Relaxed crystal structures

Mn2GeO4 (I-42d), relaxed in r2SCAN+U:
{"group": "I-42d", "cell": {"a": 7.352, "c": 6.824}, "sites": [["Mn", "8d", 0.161, 0.25, 0.125], ["Ge", "4b", 0, 0, 0.5], ["O", "16e", 0.2988, 0.4938, 0.1395]]}

Mn2TiO4 (I-42d), relaxed in r2SCAN+U:
{"group": "I-42d", "cell": {"a": 7.343, "c": 7.089}, "sites": [["Mn", "8d", 0.1403, 0.25, 0.125], ["Ti", "4b", 0, 0, 0.5], ["O", "16e", 0.294, 0.4813, 0.1437]]}

MnU2O6 (P42/mnm), relaxed in r2SCAN+U:
{"group": "P4_2/mnm", "cell": {"a": 4.994, "c": 10.222}, "sites": [["Mn", "2a", 0, 0, 0], ["U", "4e", 0, 0, 0.3318], ["O", "4f", 0.3136, 0.3136, 0], ["O", "8j", 0.3047, 0.3047, 0.3312]]}

MnPa2O6 (P42/mnm), relaxed in r2SCAN+U:
{"group": "P4_2/mnm", "cell": {"a": 5.025, "c": 10.396}, "sites": [["Mn", "2a", 0, 0, 0], ["Pa", "4e", 0, 0, 0.3325], ["O", "4f", 0.3135, 0.3135, 0], ["O", "8j", 0.3057, 0.3057, 0.3313]]}

MnU2O6 (P42/mnm), relaxed in PBEsol:
{"group": "P4_2/mnm", "cell": {"a": 4.952, "c": 10.072}, "sites": [["Mn", "2a", 0, 0, 0], ["U", "4e", 0, 0, 0.331], ["O", "4f", 0.3108, 0.3108, 0], ["O", "8j", 0.3068, 0.3068, 0.3358]]}

MnU2O6 (Immm), relaxed in PBEsol:
{"group": "Immm", "cell": {"a": 3.734, "b": 10.999, "c": 5.192}, "sites": [["Mn", "2a", 0, 0, 0], ["U", "4g", 0, 0.3371, 0], ["O", "4j", 0.5, 0, 0.2566], ["O", "8l", 0, 0.1704, 0.2527]]}
